Relaxed structures from a DFT study of an adlayer of MeCp on Sc/Si-terminated ScSi(010) (axes c < a < b)

They can include metastable forms and reference structures, such as a clean host or a free molecule. Learned potentials proposed many of the starting structures, and made any amorphous part.

A slab (C18H21Sc32Si32), relaxed in rev-vdW-DF2 with the first 32 atoms held:
103
Lattice="10.8048 0 0 -0.896 10.7675 0 0 0 27.5" pbc="T T F"
Sc 0.619 0.673 6
Sc 6.022 0.673 6
Sc 3.096 3.365 6
Sc 8.499 3.365 6
Sc 0.171 6.057 6
Sc 5.574 6.057 6
Sc 2.648 8.749 6
Sc 8.051 8.749 6
Si 3.321 0.673 6.562
Si 8.723 0.673 6.562
Si 0.395 3.365 6.562
Si 5.798 3.365 6.562
Si 2.873 6.057 6.562
Si 8.275 6.057 6.562
Si -0.053 8.749 6.562
Si 5.35 8.749 6.562
Si 4.559 2.019 8.182
Si 9.961 2.019 8.182
Si 1.634 4.711 8.182
Si 7.036 4.711 8.182
Si 4.111 7.403 8.182
Si 9.514 7.403 8.182
Si 1.186 10.095 8.182
Si 6.588 10.095 8.182
Sc 1.858 2.019 8.744
Sc 7.26 2.019 8.744
Sc 4.335 4.711 8.744
Sc 9.738 4.711 8.744
Sc 1.41 7.403 8.744
Sc 6.812 7.403 8.744
Sc 3.887 10.095 8.744
Sc 9.289 10.095 8.744
Sc 4.565 2.027 10.946
Sc 9.968 2.016 10.932
Sc 1.633 4.712 10.949
Sc 7.038 4.693 10.95
Sc 4.102 7.402 10.921
Sc 9.517 7.399 10.942
Sc 6.584 10.089 10.92
Sc 1.172 10.097 10.951
Si 1.856 2.029 11.511
Si 7.258 2.016 11.525
Si 4.341 4.695 11.506
Si 9.747 4.701 11.507
Si 1.389 7.412 11.51
Si 6.815 7.388 11.474
Si 3.873 10.102 11.486
Si 9.293 10.084 11.522
Si 0.612 0.706 13.091
Si 6.01 0.677 13.14
Si 8.548 3.342 13.088
Si 3.117 3.351 13.117
Si 0.151 6.068 13.104
Si 5.563 6.066 13.114
Si 2.641 8.746 13.135
Si 8.043 8.714 13.119
Sc 5.341 8.746 13.533
Sc 8.713 0.635 13.584
Sc 3.31 0.657 13.609
Sc 8.25 6.021 13.611
Sc 2.864 6.051 13.559
Sc 0.425 3.39 14.043
Sc 5.832 3.414 13.988
Sc -0.072 8.77 13.995
H 2.044 6.569 15.539
H 9.675 0.898 15.609
H 3.397 5.299 15.578
H 7.678 10.186 15.682
H 1.644 0.384 15.899
H 8.103 4.695 15.861
H 7.827 2.003 15.97
C 7.162 4.154 15.973
C 1.419 4.544 16.049
C 2.437 5.646 16.022
C 0.343 10.154 16.04
C 7.031 2.733 16.062
H 10.233 5.591 16.102
C 9.759 9.806 16.091
C 8.563 10.702 16.118
H 5.696 0.276 16.222
H 2.694 2.704 16.2
C 1.714 3.162 16.239
C 0.002 4.676 16.183
C 5.901 4.721 16.259
H 5.672 5.783 16.293
C 9.699 8.41 16.336
H 2.194 8.941 16.328
C 1.109 8.99 16.281
C 5.689 2.428 16.391
H 4.076 0.972 16.489
C 0.517 2.483 16.52
C 10.265 3.41 16.476
C 5.001 3.664 16.504
H 8.78 7.843 16.492
C 0.214 7.92 16.471
C 5.148 1.076 16.744
H 9.235 3.2 16.724
H 0.438 1.454 16.832
H 0.482 6.924 16.78
H 3.986 3.78 16.855
H 2.716 5.977 17.039
H 9.167 0.223 17.144
H 5.217 0.89 17.83

A slab (C18H21Sc32Si32), relaxed in rev-vdW-DF2 with the first 32 atoms held:
103
Lattice="10.8048 0 0 -0.896 10.7675 0 0 0 27.5" pbc="T T F"
Sc 0.619 0.673 6
Sc 6.022 0.673 6
Sc 3.096 3.365 6
Sc 8.499 3.365 6
Sc 0.171 6.057 6
Sc 5.574 6.057 6
Sc 2.648 8.749 6
Sc 8.051 8.749 6
Si 3.321 0.673 6.562
Si 8.723 0.673 6.562
Si 0.395 3.365 6.562
Si 5.798 3.365 6.562
Si 2.873 6.057 6.562
Si 8.275 6.057 6.562
Si -0.053 8.749 6.562
Si 5.35 8.749 6.562
Si 4.559 2.019 8.182
Si 9.961 2.019 8.182
Si 1.634 4.711 8.182
Si 7.036 4.711 8.182
Si 4.111 7.403 8.182
Si 9.514 7.403 8.182
Si 1.186 10.095 8.182
Si 6.588 10.095 8.182
Sc 1.858 2.019 8.744
Sc 7.26 2.019 8.744
Sc 4.335 4.711 8.744
Sc 9.738 4.711 8.744
Sc 1.41 7.403 8.744
Sc 6.812 7.403 8.744
Sc 3.887 10.095 8.744
Sc 9.289 10.095 8.744
Sc 1.621 4.711 10.937
Sc 7.042 4.7 10.909
Sc 4.107 7.412 10.91
Sc 9.53 7.404 10.935
Sc 4.565 2.001 10.957
Sc 9.955 2.018 10.961
Sc 1.201 10.096 10.951
Sc 6.595 10.113 10.952
Si 1.867 2.012 11.504
Si 7.256 2.017 11.534
Si 4.319 4.69 11.458
Si 9.726 4.715 11.517
Si 1.418 7.4 11.508
Si 6.832 7.424 11.455
Si 3.901 10.1 11.542
Si 9.295 10.101 11.525
Si 5.582 6.054 12.942
Si 0.655 0.678 13.108
Si 6.046 0.671 13.128
Si 3.08 3.361 13.121
Si 8.465 3.372 13.138
Si 8.058 8.738 13.123
Si 2.661 8.75 13.113
Si 0.183 6.061 13.194
Sc 0.371 3.368 13.603
Sc 2.97 6.061 13.646
Sc 8.209 6.058 13.635
Sc -0.03 8.75 13.604
Sc 5.751 3.458 13.674
Sc 5.362 8.64 13.682
Sc 3.347 0.686 14.028
Sc 8.738 0.664 13.982
H 0.769 2.653 15.738
H 10.093 3.747 15.65
H 1.402 8.369 15.756
H 8.446 5.118 15.922
H 8.513 6.927 15.876
H -0.607 10.717 15.907
H 5.668 1.579 15.973
C 4.293 5.473 15.973
C 4.346 6.889 15.955
C 5.718 7.272 16.022
H 4.226 9.702 16.045
C 10.085 0.298 16.063
C 4.685 1.137 16.099
C 9.677 1.663 16.105
H 3.384 4.88 16.086
C 5.628 4.981 16.061
C 6.507 6.095 16.102
H 3.493 7.551 16.08
C 3.501 10.51 16.106
C -0.24 2.872 16.152
H 6.096 8.281 16.215
C 8.055 10.248 16.234
C 8.268 1.665 16.292
H 5.91 3.951 16.308
C 7.991 6.049 16.322
H 8.059 9.163 16.264
C 7.824 0.322 16.373
C 3.483 1.83 16.352
H 7.659 2.558 16.425
C 2.115 10.34 16.378
C 2.462 0.873 16.523
H 3.371 2.905 16.453
C 1.394 9.051 16.639
H 5.919 10.764 16.593
H 1.454 1.084 16.851
H 0.354 9.224 16.952
H -0.041 3.207 17.186
H 8.267 6.076 17.389
H 1.874 8.477 17.449

A slab (C24H28Sc32Si32), relaxed in rev-vdW-DF2 with the first 32 atoms held:
116
Lattice="10.8048 0 0 -0.896 10.7675 0 0 0 27.5" pbc="T T F"
Sc 0.619 0.673 6
Sc 6.022 0.673 6
Sc 3.096 3.365 6
Sc 8.499 3.365 6
Sc 0.171 6.057 6
Sc 5.574 6.057 6
Sc 2.648 8.749 6
Sc 8.051 8.749 6
Si 3.321 0.673 6.562
Si 8.723 0.673 6.562
Si 0.395 3.365 6.562
Si 5.798 3.365 6.562
Si 2.873 6.057 6.562
Si 8.275 6.057 6.562
Si -0.053 8.749 6.562
Si 5.35 8.749 6.562
Si 4.559 2.019 8.182
Si 9.961 2.019 8.182
Si 1.634 4.711 8.182
Si 7.036 4.711 8.182
Si 4.111 7.403 8.182
Si 9.514 7.403 8.182
Si 1.186 10.095 8.182
Si 6.588 10.095 8.182
Sc 1.858 2.019 8.744
Sc 7.26 2.019 8.744
Sc 4.335 4.711 8.744
Sc 9.738 4.711 8.744
Sc 1.41 7.403 8.744
Sc 6.812 7.403 8.744
Sc 3.887 10.095 8.744
Sc 9.289 10.095 8.744
Sc 9.952 2.01 10.928
Sc 1.643 4.718 10.932
Sc 7.039 4.707 10.946
Sc 4.12 7.403 10.938
Sc 9.519 7.405 10.936
Sc 6.595 10.097 10.946
Sc 4.548 2.02 10.951
Sc 1.188 10.108 10.95
Si 1.86 2.027 11.527
Si 7.252 2.008 11.497
Si 4.333 4.712 11.52
Si 9.736 4.714 11.505
Si 1.42 7.409 11.492
Si 6.834 7.396 11.494
Si 3.886 10.111 11.499
Si 9.286 10.098 11.503
Si 0.571 0.691 13.085
Si 5.999 0.697 13.112
Si 8.505 3.315 13.059
Si 3.106 3.364 13.148
Si 0.171 6.082 13.077
Si 5.592 6.065 13.095
Si 2.666 8.743 13.086
Si 8.079 8.726 13.094
Sc 0.392 3.396 13.6
Sc 5.819 3.394 13.646
Sc -0.021 8.793 13.633
Sc 5.381 8.781 13.574
Sc 2.879 6.068 13.836
Sc 3.276 0.6 13.997
Sc 8.688 0.626 14.045
Sc 8.294 6.003 13.956
H 1.443 6.733 15.417
H 4.214 6.976 15.416
H 10.167 3.028 15.508
H 6.153 8.188 15.545
H 4.793 9.449 15.598
H 0.535 4.474 15.661
H 7.461 3.551 15.814
C 7.858 4.554 15.943
H 0.087 10.076 15.876
C 2.07 1.269 16.05
H 1.28 2.006 15.971
C 10.418 3.975 16.036
C 9.245 4.901 16.018
C 5.766 9.116 16.025
C 6.782 10.218 16.03
C 1.034 10.613 15.959
H 8.768 9.163 16.107
C 7.381 0.83 16.237
H 6.4 1.287 16.211
H 4.974 3.08 16.24
H 6.002 5.739 16.216
C 7.085 5.712 16.177
C 2.153 6.36 16.178
C 3.572 6.569 16.213
C 2.29 10.034 16.248
C 8.199 10.083 16.176
C 9.3 6.296 16.276
H 2.504 8.968 16.324
C 3.414 1.565 16.373
H 3.323 3.735 16.384
C 7.976 6.783 16.388
C 4.092 0.32 16.482
C 9.634 0.577 16.488
C 8.575 1.503 16.537
H 10.206 6.87 16.462
H 10.662 0.786 16.748
C 3.978 2.912 16.703
H 7.705 7.777 16.704
H 5.103 0.196 16.843
H 8.649 2.526 16.87
H 5.493 8.785 17.042
H -0.116 3.652 17.057
C 1.756 5.999 17.493
C 4.008 6.33 17.531
H 4.145 3.018 17.788
H 0.741 5.793 17.828
H 5.032 6.381 17.898
C 2.89 5.974 18.319
C 2.925 5.56 19.758
H 3.197 4.497 19.875
H 1.945 5.698 20.236
H 3.664 6.145 20.327

A slab (C24H28Sc32Si32), relaxed in rev-vdW-DF2 with the first 32 atoms held:
116
Lattice="10.8048 0 0 -0.896 10.7675 0 0 0 27.5" pbc="T T F"
Sc 0.619 0.673 6
Sc 6.022 0.673 6
Sc 3.096 3.365 6
Sc 8.499 3.365 6
Sc 0.171 6.057 6
Sc 5.574 6.057 6
Sc 2.648 8.749 6
Sc 8.051 8.749 6
Si 3.321 0.673 6.562
Si 8.723 0.673 6.562
Si 0.395 3.365 6.562
Si 5.798 3.365 6.562
Si 2.873 6.057 6.562
Si 8.275 6.057 6.562
Si -0.053 8.749 6.562
Si 5.35 8.749 6.562
Si 4.559 2.019 8.182
Si 9.961 2.019 8.182
Si 1.634 4.711 8.182
Si 7.036 4.711 8.182
Si 4.111 7.403 8.182
Si 9.514 7.403 8.182
Si 1.186 10.095 8.182
Si 6.588 10.095 8.182
Sc 1.858 2.019 8.744
Sc 7.26 2.019 8.744
Sc 4.335 4.711 8.744
Sc 9.738 4.711 8.744
Sc 1.41 7.403 8.744
Sc 6.812 7.403 8.744
Sc 3.887 10.095 8.744
Sc 9.289 10.095 8.744
Sc 4.572 1.989 10.945
Sc 1.622 4.696 10.944
Sc 7.048 4.719 10.943
Sc 4.102 7.373 10.911
Sc 9.492 7.428 10.946
Sc 1.187 10.101 10.945
Sc 6.603 10.113 10.927
Sc 9.979 2.055 10.969
Si 1.867 2.011 11.524
Si 7.292 2.025 11.53
Si 4.336 4.68 11.478
Si 9.726 4.736 11.504
Si 1.391 7.393 11.464
Si 6.811 7.409 11.525
Si 3.901 10.077 11.51
Si 9.287 10.14 11.497
Si 0.599 0.702 13.115
Si 6.082 0.651 13.106
Si 3.131 3.316 13.101
Si 8.524 3.424 13.117
Si 5.552 6.028 13.096
Si 0.112 6.098 13.074
Si 2.649 8.677 13.066
Si 8.04 8.841 13.085
Sc 5.818 3.349 13.615
Sc 5.343 8.716 13.573
Sc -0.055 8.775 13.616
Sc 2.833 5.975 13.672
Sc 0.459 3.442 13.769
Sc 3.36 0.549 13.87
Sc 8.181 6.195 14.04
Sc 8.754 0.753 14.138
H 7.023 3.692 15.525
H 1.838 6.79 15.537
H 5.843 2.295 15.619
H 4.953 7.667 15.564
H -0.54 9.791 15.571
H 0.087 4.837 15.715
H 6.038 9.173 15.666
H 0.678 8.412 15.825
H 9.647 3.153 15.921
C 2.099 5.79 15.927
H 8.696 8.717 15.864
C 2.347 1.053 16.035
H 1.497 1.712 15.995
C 8.378 7.705 16.05
C 1.482 10.396 16.021
C 4.529 0.409 16.092
H 5.602 0.423 16.06
C 3.667 1.533 16.091
C 9.233 2.175 16.145
H 3.917 2.588 16.145
C 6.696 2.806 16.099
C 1.12 4.732 16.067
C 7.022 7.292 16.073
C 5.813 8.164 16.077
H 3.193 8.985 16.096
C 0.354 9.43 16.131
C 2.844 10.013 16.062
C 7.842 1.869 16.25
C 7.013 5.905 16.341
C 9.198 6.594 16.337
H 6.107 5.322 16.477
C 8.354 5.472 16.511
H -0.529 6.604 16.468
C 9.961 1.034 16.555
C 7.754 0.534 16.717
H 0.218 0.968 16.708
H 8.669 4.49 16.841
C 9.051 0.028 16.902
C 3.106 5.556 16.899
H 6.863 0.034 17.074
H 6.315 3.178 17.066
C 1.545 3.917 17.136
H 3.966 6.195 17.099
H 5.446 8.368 17.098
H -0.007 9.301 17.165
H 8.395 9.842 17.361
H 0.996 3.074 17.553
C 2.779 4.397 17.629
H 4.022 2.833 18.484
C 3.574 3.805 18.753
H 4.39 4.478 19.06
H 2.942 3.625 19.637

A slab (C24H28Sc32Si32), relaxed in rev-vdW-DF2 with the first 32 atoms held:
116
Lattice="10.8048 0 0 -0.896 10.7675 0 0 0 27.5" pbc="T T F"
Sc 0.619 0.673 6
Sc 6.022 0.673 6
Sc 3.096 3.365 6
Sc 8.499 3.365 6
Sc 0.171 6.057 6
Sc 5.574 6.057 6
Sc 2.648 8.749 6
Sc 8.051 8.749 6
Si 3.321 0.673 6.562
Si 8.723 0.673 6.562
Si 0.395 3.365 6.562
Si 5.798 3.365 6.562
Si 2.873 6.057 6.562
Si 8.275 6.057 6.562
Si -0.053 8.749 6.562
Si 5.35 8.749 6.562
Si 4.559 2.019 8.182
Si 9.961 2.019 8.182
Si 1.634 4.711 8.182
Si 7.036 4.711 8.182
Si 4.111 7.403 8.182
Si 9.514 7.403 8.182
Si 1.186 10.095 8.182
Si 6.588 10.095 8.182
Sc 1.858 2.019 8.744
Sc 7.26 2.019 8.744
Sc 4.335 4.711 8.744
Sc 9.738 4.711 8.744
Sc 1.41 7.403 8.744
Sc 6.812 7.403 8.744
Sc 3.887 10.095 8.744
Sc 9.289 10.095 8.744
Sc 4.575 1.988 10.945
Sc 1.625 4.693 10.944
Sc 7.051 4.718 10.943
Sc 4.105 7.372 10.91
Sc 9.496 7.426 10.946
Sc 1.191 10.099 10.945
Sc 6.607 10.111 10.926
Sc 9.982 2.053 10.97
Si 1.87 2.009 11.523
Si 7.295 2.024 11.528
Si 4.34 4.678 11.479
Si 9.729 4.734 11.504
Si 1.395 7.391 11.463
Si 6.814 7.407 11.524
Si 3.905 10.075 11.51
Si 9.291 10.138 11.498
Si 6.088 0.649 13.104
Si 0.606 0.699 13.117
Si 3.135 3.313 13.102
Si 8.528 3.421 13.116
Si 5.557 6.026 13.097
Si 0.117 6.095 13.074
Si 2.653 8.673 13.066
Si 8.044 8.837 13.085
Sc 5.822 3.347 13.615
Sc 5.347 8.714 13.573
Sc -0.051 8.771 13.616
Sc 2.839 5.971 13.672
Sc 0.463 3.439 13.769
Sc 3.368 0.545 13.871
Sc 8.189 6.19 14.039
Sc 8.762 0.749 14.136
H 7.033 3.689 15.525
H 1.851 6.786 15.54
H 5.857 2.288 15.618
H 4.97 7.662 15.564
H -0.524 9.789 15.576
H 0.099 4.831 15.717
H 6.055 9.168 15.664
H 0.691 8.407 15.822
H 9.661 3.151 15.914
C 2.111 5.785 15.927
H 8.713 8.711 15.86
H 5.622 0.407 16.047
C 2.368 1.045 16.042
H 1.522 1.709 16.009
C 8.394 7.699 16.047
C 1.499 10.388 16.025
C 4.549 0.395 16.086
C 3.69 1.521 16.092
C 9.247 2.172 16.137
C 6.708 2.802 16.099
C 1.133 4.727 16.068
C 7.037 7.287 16.073
C 5.829 8.16 16.076
H 3.207 8.973 16.088
C 0.369 9.424 16.133
C 2.861 10.002 16.058
C 7.857 1.867 16.248
H 3.941 2.576 16.15
C 7.028 5.901 16.343
C 9.214 6.587 16.334
C 9.976 1.03 16.542
H 6.121 5.319 16.482
C 8.368 5.466 16.511
H -0.514 6.597 16.464
C 7.77 0.532 16.715
H 0.234 0.963 16.688
H 8.683 4.484 16.84
C 9.068 0.024 16.894
C 3.12 5.549 16.897
H 6.88 0.033 17.076
H 6.325 3.17 17.066
C 1.56 3.91 17.134
H 3.981 6.187 17.097
H 5.462 8.364 17.098
H 0.009 9.292 17.168
H 8.413 9.839 17.351
H 1.01 3.067 17.551
C 2.795 4.389 17.626
H 3.986 2.8 18.504
C 3.59 3.8 18.752
H 4.442 4.444 19.015
H 2.974 3.678 19.657

A slab (C24H28Sc32Si32), relaxed in rev-vdW-DF2 with the first 32 atoms held:
116
Lattice="10.8048 0 0 -0.896 10.7675 0 0 0 27.5" pbc="T T F"
Sc 0.619 0.673 6
Sc 6.022 0.673 6
Sc 3.096 3.365 6
Sc 8.499 3.365 6
Sc 0.171 6.057 6
Sc 5.574 6.057 6
Sc 2.648 8.749 6
Sc 8.051 8.749 6
Si 3.321 0.673 6.562
Si 8.723 0.673 6.562
Si 0.395 3.365 6.562
Si 5.798 3.365 6.562
Si 2.873 6.057 6.562
Si 8.275 6.057 6.562
Si -0.053 8.749 6.562
Si 5.35 8.749 6.562
Si 4.559 2.019 8.182
Si 9.961 2.019 8.182
Si 1.634 4.711 8.182
Si 7.036 4.711 8.182
Si 4.111 7.403 8.182
Si 9.514 7.403 8.182
Si 1.186 10.095 8.182
Si 6.588 10.095 8.182
Sc 1.858 2.019 8.744
Sc 7.26 2.019 8.744
Sc 4.335 4.711 8.744
Sc 9.738 4.711 8.744
Sc 1.41 7.403 8.744
Sc 6.812 7.403 8.744
Sc 3.887 10.095 8.744
Sc 9.289 10.095 8.744
Sc 4.549 2.03 10.946
Sc 9.944 1.993 10.933
Sc 1.637 4.73 10.921
Sc 7.046 4.696 10.945
Sc 4.119 7.425 10.944
Sc 9.524 7.384 10.935
Sc 1.193 10.11 10.955
Sc 6.588 10.089 10.952
Si 1.844 2.023 11.522
Si 7.247 2 11.486
Si 4.345 4.737 11.477
Si 9.737 4.697 11.516
Si 1.43 7.42 11.525
Si 6.832 7.384 11.483
Si 3.876 10.116 11.519
Si 9.29 10.082 11.507
Si 3.094 3.432 13.046
Si 0.575 0.663 13.117
Si 6.002 0.702 13.105
Si 8.498 3.277 13.063
Si 0.175 6.062 13.099
Si 5.595 6.063 13.082
Si 8.085 8.681 13.077
Si 2.66 8.796 13.168
Sc 0.394 3.376 13.603
Sc -0.039 8.749 13.619
Sc 5.402 8.785 13.6
Sc 5.79 3.385 13.655
Sc 2.88 6.063 13.824
Sc 3.304 0.847 13.993
Sc 8.297 5.94 13.972
Sc 8.652 0.534 14.054
H 10.072 2.878 15.442
H 4.351 6.463 15.527
H 6.106 7.92 15.483
H 1.639 6.883 15.599
H 0.491 4.273 15.724
H 4.739 9.136 15.706
H 7.384 3.479 15.838
H 0.883 1.629 15.912
H 0.052 9.546 15.874
C 1.939 1.452 16.044
C 2.935 2.443 16.044
H 2.792 3.516 15.959
C 10.343 3.785 16.032
C 7.817 4.471 15.957
C 9.218 4.76 16.025
C 5.757 8.825 16.037
H 8.784 9.007 16.012
C 6.744 9.959 15.997
C 8.168 9.887 16.131
C 4.179 1.803 16.229
C 7.104 5.664 16.204
C 3.633 5.99 16.213
C 2.216 6.201 16.242
C 2.543 0.18 16.277
C 7.282 0.542 16.261
H 6.273 0.914 16.278
H 6.031 5.759 16.262
C 9.339 6.149 16.286
C 3.935 0.405 16.394
H 5.114 2.335 16.406
H -0.532 6.683 16.445
C 8.041 6.691 16.416
H 1.621 8.792 16.385
C 9.543 0.39 16.484
C 0.949 9.649 16.524
C 8.44 1.274 16.563
H 7.808 7.689 16.749
H 3.757 10.419 16.695
H 10.563 0.615 16.759
H 8.47 2.296 16.912
H -0.237 3.4 17.042
H 5.593 8.447 17.06
C 3.982 5.287 17.39
C 1.734 5.636 17.449
H 0.543 9.585 17.55
H 4.973 4.944 17.682
H 0.704 5.638 17.8
C 2.812 5.062 18.144
H 2.643 3.17 19.175
C 2.72 4.249 19.398
H 3.609 4.383 20.032
H 1.836 4.525 19.991

A slab (C30H35Sc32Si32), relaxed in rev-vdW-DF2 with the first 32 atoms held:
129
Lattice="10.8048 0 0 -0.896 10.7675 0 0 0 27.5" pbc="T T F"
Sc 0.619 0.673 6
Sc 6.022 0.673 6
Sc 3.096 3.365 6
Sc 8.499 3.365 6
Sc 0.171 6.057 6
Sc 5.574 6.057 6
Sc 2.648 8.749 6
Sc 8.051 8.749 6
Si 3.321 0.673 6.562
Si 8.723 0.673 6.562
Si 0.395 3.365 6.562
Si 5.798 3.365 6.562
Si 2.873 6.057 6.562
Si 8.275 6.057 6.562
Si -0.053 8.749 6.562
Si 5.35 8.749 6.562
Si 4.559 2.019 8.182
Si 9.961 2.019 8.182
Si 1.634 4.711 8.182
Si 7.036 4.711 8.182
Si 4.111 7.403 8.182
Si 9.514 7.403 8.182
Si 1.186 10.095 8.182
Si 6.588 10.095 8.182
Sc 1.858 2.019 8.744
Sc 7.26 2.019 8.744
Sc 4.335 4.711 8.744
Sc 9.738 4.711 8.744
Sc 1.41 7.403 8.744
Sc 6.812 7.403 8.744
Sc 3.887 10.095 8.744
Sc 9.289 10.095 8.744
Sc 4.556 2.006 10.948
Sc 9.943 2.031 10.932
Sc 1.622 4.729 10.936
Sc 4.115 7.394 10.944
Sc 1.202 10.101 10.949
Sc 6.607 10.093 10.935
Sc 7.03 4.705 10.964
Sc 9.523 7.408 10.963
Si 1.851 2.036 11.452
Si 7.256 2.019 11.486
Si 4.335 4.705 11.502
Si 1.407 7.409 11.53
Si 6.816 7.394 11.54
Si 3.899 10.076 11.484
Si 9.298 10.098 11.482
Si 9.73 4.73 11.554
Si 6.047 0.642 13.033
Si 0.624 0.709 13.008
Si 3.061 3.361 13.05
Si 8.439 3.362 13.096
Si 5.568 6.017 13.12
Si 8.106 8.749 13.074
Si 2.679 8.751 13.097
Si 0.168 6.092 13.161
Sc 3.335 0.687 13.724
Sc 8.745 0.675 13.743
Sc 2.876 6.04 13.681
Sc 0.375 3.306 13.755
Sc 5.391 8.802 13.791
Sc 8.264 6.07 13.903
Sc 5.683 3.171 13.999
Sc 0.017 8.922 13.959
H 8.948 4.742 15.417
H 6.743 6.469 15.421
H 7.022 8.832 15.463
H 4.479 7.844 15.596
H 0.383 4.394 15.699
H 5.195 0.401 15.846
H 1.192 0.912 15.822
H 3.062 2.141 15.819
H 9.026 2.809 15.751
H 2.831 4.813 15.784
C 5.223 1.488 15.926
C 4.129 2.384 15.873
H 4.358 5.814 15.91
C 0.242 10.597 15.902
H 2.541 7.169 16.019
C 6.188 9.288 16.016
C 1.328 9.695 15.998
H 2.39 9.944 16.047
C 9.85 9.852 16.042
C 0.392 3.358 16.101
H 8.847 10.266 16.106
C 6.386 2.24 16.229
C 4.615 3.702 16.168
C 8.685 5.504 16.168
C 7.546 6.388 16.174
C 0.8 8.386 16.243
C 4.88 8.702 16.161
C 9.965 2.6 16.259
C 3.803 4.942 16.303
H 1.008 6.256 16.323
C -0.609 8.498 16.283
H 7.365 1.819 16.43
C 6.002 3.589 16.42
H 9.504 7.694 16.506
C 1.581 7.162 16.564
H 6.65 4.395 16.75
C 1.197 3.047 17.243
C 6.403 10.077 17.171
H 3.551 5.19 17.348
C 10.087 1.847 17.433
C 4.341 9.149 17.384
H 7.324 10.594 17.417
H 2.166 3.471 17.486
C 9.195 5.458 17.48
C 7.382 6.852 17.491
H 1.844 7.102 17.635
H 10.05 4.873 17.813
H 6.611 7.537 17.835
H 3.369 8.886 17.796
H 9.328 1.199 17.862
C 0.54 2.099 18.032
C 5.273 10.014 18.001
C 8.403 6.295 18.292
H 1.438 0.386 18.985
H 5.479 1.013 19.03
C 1.094 1.405 19.236
C 5.946 0.037 19.251
H 1.953 1.95 19.654
C 8.663 6.623 19.729
H 6.894 0.243 19.77
H 9.289 7.527 19.829
H 0.336 1.303 20.027
H 4.386 10.274 19.95
H 9.19 5.802 20.237
H 7.725 6.82 20.27

A slab (C30H35Sc32Si32), relaxed in rev-vdW-DF2 with the first 32 atoms held:
129
Lattice="10.8048 0 0 -0.896 10.7675 0 0 0 27.5" pbc="T T F"
Sc 0.619 0.673 6
Sc 6.022 0.673 6
Sc 3.096 3.365 6
Sc 8.499 3.365 6
Sc 0.171 6.057 6
Sc 5.574 6.057 6
Sc 2.648 8.749 6
Sc 8.051 8.749 6
Si 3.321 0.673 6.562
Si 8.723 0.673 6.562
Si 0.395 3.365 6.562
Si 5.798 3.365 6.562
Si 2.873 6.057 6.562
Si 8.275 6.057 6.562
Si -0.053 8.749 6.562
Si 5.35 8.749 6.562
Si 4.559 2.019 8.182
Si 9.961 2.019 8.182
Si 1.634 4.711 8.182
Si 7.036 4.711 8.182
Si 4.111 7.403 8.182
Si 9.514 7.403 8.182
Si 1.186 10.095 8.182
Si 6.588 10.095 8.182
Sc 1.858 2.019 8.744
Sc 7.26 2.019 8.744
Sc 4.335 4.711 8.744
Sc 9.738 4.711 8.744
Sc 1.41 7.403 8.744
Sc 6.812 7.403 8.744
Sc 3.887 10.095 8.744
Sc 9.289 10.095 8.744
Sc 4.555 2.015 10.95
Sc 9.942 2.024 10.938
Sc 1.639 4.736 10.935
Sc 7.042 4.689 10.945
Sc 4.123 7.406 10.943
Sc 1.178 10.106 10.944
Sc 6.579 10.074 10.95
Sc 9.529 7.413 10.961
Si 1.854 2.028 11.474
Si 7.246 2 11.529
Si 4.348 4.709 11.493
Si 9.736 4.73 11.523
Si 1.407 7.416 11.507
Si 6.835 7.376 11.515
Si 3.879 10.101 11.479
Si 9.281 10.098 11.504
Si 2.625 8.796 13.049
Si 5.991 0.627 13.093
Si 0.621 0.69 13.054
Si 3.066 3.397 13.08
Si 8.475 3.369 13.082
Si 5.622 5.998 13.079
Si 8.068 8.74 13.066
Si 0.219 6.087 13.156
Sc 0.374 3.353 13.607
Sc 2.973 6.124 13.708
Sc 3.298 0.731 13.808
Sc 8.697 0.657 13.83
Sc 5.309 8.668 13.781
Sc 5.722 3.28 13.87
Sc 8.36 6.007 13.925
Sc -0.042 8.83 13.899
H 2.494 7.331 15.46
H 3.18 2.012 15.63
H 0.782 2.344 15.611
H 10.289 3.692 15.612
H 4.032 9.42 15.559
H 4.374 4.286 15.715
H 6.734 7.85 15.733
H 2.406 10.341 15.732
C 9.862 0.283 15.945
C 9.564 1.666 15.898
C 8.142 1.793 15.942
C 7.496 7.094 15.86
C 3.513 7.245 15.874
H -0.84 10.646 15.935
C 7.591 0.495 16.043
C 4.233 2.053 15.959
C -0.187 2.713 16.026
H 7.56 2.704 15.982
C 8.898 7.276 15.982
H 1.066 8.135 15.952
H 9.409 8.233 15.984
C 4.299 8.462 16.031
H 6.208 5.335 16.126
H 0.781 5.55 16.07
C 7.207 5.743 16.108
C 7.758 10.337 16.065
H 6.535 0.282 16.151
C 4.799 3.373 16.153
H 7.669 9.28 16.242
C 1.406 10.341 16.177
C 8.426 5.096 16.431
C 9.479 6.04 16.387
C 0.731 9.085 16.376
H 8.523 4.08 16.791
C 0.073 5.816 16.88
C 3.765 6.457 17.034
C 4.721 1.258 17.051
H 0.051 2.925 17.08
C 1.908 0.422 17.25
C 4.992 8.361 17.25
H 4.487 0.218 17.257
C 5.583 3.335 17.326
H 3.297 5.502 17.272
H 2.239 1.441 17.43
H 0.479 6.706 17.375
H 0.094 5.003 17.619
C -0.01 9.191 17.579
H 5.676 9.105 17.661
H 6.133 4.163 17.766
C 5.55 2.031 17.864
C 4.697 7.115 17.85
H -0.651 8.428 18.019
C 0.137 10.49 18.094
H 7.337 1.21 18.757
H 10.116 0.694 18.959
C 6.325 1.544 19.048
H 6.35 6.281 18.961
C 5.303 6.597 19.117
C 0.298 0.299 19.263
H 5.824 0.689 19.527
H 4.748 5.729 19.5
H 0.859 1.127 19.722
H 6.446 2.336 19.802
H 5.315 7.37 19.9
H -0.78 10.309 20.04
